Relaxed crystal structures

Ba3SrO3 (P63/mmc), relaxed in r2SCAN:
{"group": "P6_3/mmc", "cell": {"a": 7.685, "c": 6.585}, "sites": [["Ba", "6h", 0.8198, 0.6396, 0.25], ["Sr", "2c", "1/3", "2/3", 0.25], ["O", "6g", 0.5, 0, 0]]}

Ba3SrO3 (R3m), relaxed in r2SCAN:
{"group": "R3m", "cell": {"a": 3.853, "c": 40.309}, "sites": [["Ba", "3a", 0, 0, 0], ["O", "3a", 0, 0, 0.3693], ["Sr", "3a", 0, 0, 0.7412], ["O", "3a", 0, 0, 0.1074], ["Ba", "3a", 0, 0, 0.4825], ["O", "3a", 0, 0, 0.8581], ["Ba", "3a", 0, 0, 0.2269]]}

Ba3SrO3 (P4/nmm), relaxed in r2SCAN:
{"group": "P4/nmm", "origin": 1, "cell": {"a": 5.38, "c": 66.893}, "sites": [["Sr", "2c", 0, 0.5, 0], ["O", "2a", 0, 0, 0], ["Sr", "4f", 0, 0, 0.0378], ["O", "2c", 0, 0.5, 0.038], ["O", "2c", 0, 0.5, 0.9623], ["Sr", "2c", 0, 0.5, 0.0756], ["Sr", "2c", 0, 0.5, 0.9245], ["O", "4f", 0, 0, 0.0753], ["Ba", "4f", 0, 0, 0.1155], ["O", "2c", 0, 0.5, 0.1152], ["O", "2c", 0, 0.5, 0.8865], ["Ba", "2c", 0, 0.5, 0.1577], ["Ba", "2c", 0, 0.5, 0.8422], ["O", "4f", 0, 0, 0.1592], ["Ba", "4f", 0, 0, 0.2002], ["O", "2c", 0, 0.5, 0.2032], ["O", "2c", 0, 0.5, 0.8023], ["Ba", "2c", 0, 0.5, 0.2428], ["Ba", "2c", 0, 0.5, 0.7573], ["O", "4f", 0, 0, 0.2454], ["Ba", "4f", 0, 0, 0.2862], ["O", "2c", 0, 0.5, 0.2945], ["O", "2c", 0, 0.5, 0.72], ["Ba", "2c", 0, 0.5, 0.3324], ["Ba", "2c", 0, 0.5, 0.6302], ["Ba", "2c", 0, 0.5, 0.4079], ["Ba", "2c", 0, 0.5, 0.5555], ["Ba", "2c", 0, 0.5, 0.4816]]}

Ba3SrO3 (P21/m), relaxed in r2SCAN:
{"group": "P2_1/m", "cell": {"a": 10.4, "b": 3.705, "c": 10.48, "beta": 117.41}, "sites": [["Ba", "2e", 0.0421, 0.25, 0.3544], ["Ba", "2e", 0.322, 0.25, 0.9711], ["Ba", "2e", 0.6275, 0.25, 0.6681], ["Sr", "2e", 0.6734, 0.25, 0.329], ["O", "2e", 0.1383, 0.25, 0.6643], ["O", "2e", 0.3348, 0.25, 0.4993], ["O", "2e", 0.4994, 0.25, 0.8491]]}

K2BaSrO3 (P21/m), no spin, relaxed in r2SCAN:
{"group": "P2_1/m", "cell": {"a": 10.688, "b": 3.66, "c": 10.586, "beta": 121.77}, "sites": [["Ba", "2e", 0.0375, 0.25, 0.3657], ["K", "2e", 0.3487, 0.25, 0.9648], ["K", "2e", 0.6194, 0.25, 0.658], ["Sr", "2e", 0.6539, 0.25, 0.3314], ["O", "2e", 0.13, 0.25, 0.6435], ["O", "2e", 0.3072, 0.25, 0.4723], ["O", "2e", 0.5095, 0.25, 0.8353]]}

K2BaSrO3 (R3m), no spin, relaxed in r2SCAN:
{"group": "R3m", "cell": {"a": 3.889, "c": 32.854}, "sites": [["K", "3a", 0, 0, 0], ["O", "3a", 0, 0, 0.37], ["Sr", "3a", 0, 0, 0.7464], ["O", "3a", 0, 0, 0.123], ["Ba", "3a", 0, 0, 0.5053], ["O", "3a", 0, 0, 0.8872], ["K", "3a", 0, 0, 0.2574]]}

Ba3SrO3 (C2/m), relaxed in r2SCAN:
{"group": "C2/m", "cell": {"a": 16.177, "b": 5.372, "c": 49.067, "beta": 89.43}, "sites": [["Sr", "2a", 0, 0, 0], ["O", "2b", 0, 0.5, 0], ["Ba", "4i", 0.6663, 0, -0.0002], ["O", "4i", 0.1598, 0, 0.9977], ["Ba", "4i", 0.1673, 0, 0.0557], ["Ba", "4i", 0.4995, 0, 0.0552], ["Sr", "4i", 0.8335, 0, 0.0555], ["O", "4i", 0.9939, 0, 0.0536], ["O", "4i", 0.3336, 0, 0.0554], ["O", "4i", 0.6733, 0, 0.0574], ["Ba", "4i", 0.0003, 0, 0.1113], ["Ba", "4i", 0.3327, 0, 0.1107], ["Sr", "4i", 0.6667, 0, 0.1109], ["O", "4i", 0.1659, 0, 0.1109], ["O", "4i", 0.5059, 0, 0.1135], ["O", "4i", 0.8278, 0, 0.1089], ["Ba", "4i", 0.1663, 0, 0.1661], ["Sr", "4i", 0.5005, 0, 0.1665], ["Ba", "4i", 0.8341, 0, 0.1669], ["O", "4i", 0.0004, 0, 0.1679], ["O", "4i", 0.3411, 0, 0.1677], ["O", "4i", 0.6606, 0, 0.1628], ["Ba", "4i", -0.0018, 0, 0.2225], ["Sr", "4i", 0.3349, 0, 0.2219], ["Ba", "4i", 0.6682, 0, 0.2209], ["O", "4i", 0.1707, 0, 0.2242], ["O", "4i", 0.4953, 0, 0.2213], ["O", "4i", 0.8354, 0, 0.2229], ["Sr", "4i", 0.1736, 0, 0.2755], ["Ba", "4i", 0.5004, 0, 0.2785], ["Ba", "4i", 0.8236, 0, 0.2797], ["O", "4i", 0.0118, 0, 0.2873], ["O", "4i", 0.3296, 0, 0.2708], ["O", "4i", 0.6655, 0, 0.2726], ["Ba", "4i", 1.0126, 0, 0.3383], ["Ba", "4i", 0.7156, 0, 0.3687], ["Ba", "4i", 0.4046, 0, 0.4044], ["Ba", "4i", 0.1062, 0, 0.4341], ["Ba", "4i", 0.8, 0, 0.4679], ["Ba", "2d", 0, 0.5, 0.5]]}

Ba3SrO3 (Pmmn), relaxed in r2SCAN:
{"group": "Pmmn", "origin": 1, "cell": {"a": 5.387, "b": 5.379, "c": 66.04}, "sites": [["Ba", "2b", 0, 0.5, -0.0003], ["Ba", "2b", 0, 0.5, 0.0823], ["Sr", "2b", 0, 0.5, 0.163], ["Ba", "2b", 0, 0.5, 0.2457], ["O", "2b", 0, 0.5, 0.041], ["O", "2b", 0, 0.5, 0.1251], ["O", "2b", 0, 0.5, 0.2035], ["O", "2b", 0, 0.5, 0.2961], ["Sr", "2b", 0, 0.5, 0.918], ["Ba", "2b", 0, 0.5, 0.8371], ["Sr", "2b", 0, 0.5, 0.7538], ["O", "2b", 0, 0.5, 0.9565], ["O", "2b", 0, 0.5, 0.8791], ["O", "2b", 0, 0.5, 0.7935], ["O", "2b", 0, 0.5, 0.7179], ["Sr", "2a", 0, 0, 0.0418], ["Ba", "2a", 0, 0, 0.1224], ["Ba", "2a", 0, 0, 0.2048], ["Ba", "2a", 0, 0, 0.2887], ["O", "2a", 0, 0, 0.0031], ["O", "2a", 0, 0, 0.0802], ["O", "2a", 0, 0, 0.1639], ["O", "2a", 0, 0, 0.2475], ["Ba", "2a", 0, 0, 0.9584], ["Sr", "2a", 0, 0, 0.8773], ["Ba", "2a", 0, 0, 0.7956], ["Ba", "2a", 0, 0, 0.7114], ["O", "2a", 0, 0, 0.9161], ["O", "2a", 0, 0, 0.8383], ["O", "2a", 0, 0, 0.7532], ["Ba", "2b", 0, 0.5, 0.335], ["Ba", "2b", 0, 0.5, 0.6284], ["Ba", "2b", 0, 0.5, 0.4085], ["Ba", "2b", 0, 0.5, 0.5547], ["Ba", "2b", 0, 0.5, 0.482]]}

Ba3SrO3 (P-1), relaxed in r2SCAN:
{"group": "P-1", "cell": {"a": 6.589, "b": 7.549, "c": 42.273, "alpha": 87.47, "beta": 87.61, "gamma": 90}, "sites": [["Sr", "1a", 0, 0, 0], ["Sr", "1c", 0, 0.5, 0], ["Ba", "2i", 0.5, 0.25, 0], ["O", "2i", 0.312, 0.9908, 0.0371], ["O", "2i", 0.3121, 0.4909, 0.0371], ["O", "2i", 0.8323, 0.2411, 0.036], ["O", "2i", 0.8323, 0.7411, 0.036], ["Sr", "2i", 0.6499, 0.9824, 0.0711], ["Sr", "2i", 0.6499, 0.4825, 0.0711], ["Sr", "2i", 0.1449, 0.2326, 0.0707], ["Sr", "2i", 0.1449, 0.7325, 0.0707], ["O", "2i", -0.0325, 0.9739, 0.1058], ["O", "2i", -0.032, 0.4739, 0.1058], ["O", "2i", 0.4749, 0.2241, 0.1049], ["O", "2i", 0.4753, 0.724, 0.105], ["Ba", "2i", 0.2942, 0.9646, 0.1434], ["Ba", "2i", 0.2946, 0.4644, 0.1435], ["Ba", "2i", 0.7937, 0.2144, 0.1439], ["Ba", "2i", 0.7942, 0.7146, 0.144], ["O", "2i", 0.6128, 0.9534, 0.1854], ["O", "2i", 0.6169, 0.4551, 0.1858], ["O", "2i", 0.1155, 0.2051, 0.185], ["O", "2i", 0.1191, 0.7032, 0.1854], ["Ba", "2i", -0.0595, 0.9461, 0.2194], ["Ba", "2i", -0.0596, 0.4459, 0.2194], ["Ba", "2i", 0.44, 0.1954, 0.2195], ["Ba", "2i", 0.4395, 0.6957, 0.2195], ["Ba", "2i", 0.5477, 0.8572, 0.3217], ["Ba", "2i", 0.5316, 0.2116, 0.3824], ["Ba", "2i", 1.0476, 0.2307, 0.3216], ["Ba", "2i", 1.0317, 0.8468, 0.3824], ["O", "2i", 0.7894, 0.0358, 0.3521], ["O", "2i", 0.2895, 0.0372, 0.3521], ["Ba", "2i", -0.008, 0.68, 0.5298], ["Ba", "2i", 0.492, 0.3053, 0.5298], ["O", "2i", 0.25, 0.5, 0.5]]}

Ba3SrO3 (Pm-3m), relaxed in r2SCAN:
{"group": "Pm-3m", "cell": {"a": 5.461}, "sites": [["Sr", "1a", 0, 0, 0], ["Ba", "3c", 0, 0.5, 0.5], ["O", "3d", 0.5, 0, 0]]}

Ba3SrO3 (Pmmn), relaxed in r2SCAN:
{"group": "Pmmn", "origin": 2, "cell": {"a": 5.326, "b": 5.364, "c": 40.681}, "sites": [["Ba", "2a", 0.25, 0.25, 0.0304], ["Ba", "2a", 0.25, 0.25, 0.1501], ["Ba", "2a", 0.25, 0.25, 0.303], ["Ba", "2a", 0.25, 0.25, 0.5638], ["Ba", "2a", 0.25, 0.25, 0.6994], ["Ba", "2a", 0.25, 0.25, 0.9087], ["Ba", "2b", 0.25, 0.75, 0.2237], ["Ba", "2b", 0.25, 0.75, 0.6303], ["Ba", "2b", 0.25, 0.75, 0.7719], ["Sr", "2a", 0.25, 0.25, 0.4355], ["Sr", "2b", 0.25, 0.75, 0.3703], ["Sr", "2b", 0.25, 0.75, 0.4998], ["O", "2a", 0.25, 0.25, 0.2133], ["O", "2a", 0.25, 0.25, 0.3702], ["O", "2a", 0.25, 0.25, 0.4965], ["O", "2a", 0.25, 0.25, 0.6295], ["O", "2a", 0.25, 0.25, 0.7624], ["O", "2b", 0.25, 0.75, 0.3087], ["O", "2b", 0.25, 0.75, 0.4352], ["O", "2b", 0.25, 0.75, 0.5628], ["O", "2b", 0.25, 0.75, 0.7056]]}
